Relaxed crystal structures

ZrW2O8 (C2/m), relaxed in r2SCAN+rVV10:
{"group": "C2/m", "cell": {"a": 9.514, "b": 6.076, "c": 5.462, "beta": 95.58}, "sites": [["Zr", "2a", 0, 0, 0], ["W", "4i", 0.3556, 0, 0.3165], ["O", "4i", 0.166, 0, 0.285], ["O", "4i", 0.3986, 0, 0.638], ["O", "8j", 0.1084, 0.2423, 0.8292]]}

HfMo2O8 (C2/m), relaxed in r2SCAN+rVV10:
{"group": "C2/m", "cell": {"a": 9.647, "b": 5.998, "c": 5.396, "beta": 94.42}, "sites": [["Hf", "2a", 0, 0, 0], ["Mo", "4i", 0.3458, 0, 0.3159], ["O", "4i", 0.1604, 0, 0.2812], ["O", "4i", 0.388, 0, 0.6313], ["O", "8j", 0.1066, 0.2433, 0.8252]]}

TiW2O8 (C2/m), relaxed in r2SCAN+rVV10:
{"group": "C2/m", "cell": {"a": 9.131, "b": 5.858, "c": 5.504, "beta": 95.65}, "sites": [["Ti", "2a", 0, 0, 0], ["W", "4i", 0.357, 0, 0.3058], ["O", "4i", 0.1595, 0, 0.2655], ["O", "4i", 0.3923, 0, 0.6278], ["O", "8j", 0.1041, 0.2334, 0.8388]]}

HfW2O8 (C2/m), relaxed in r2SCAN+rVV10:
{"group": "C2/m", "cell": {"a": 9.467, "b": 6.046, "c": 5.482, "beta": 95.66}, "sites": [["Hf", "2a", 0, 0, 0], ["W", "4i", 0.3558, 0, 0.3148], ["O", "4i", 0.1652, 0, 0.2811], ["O", "4i", 0.3976, 0, 0.6356], ["O", "8j", 0.1076, 0.2412, 0.8299]]}
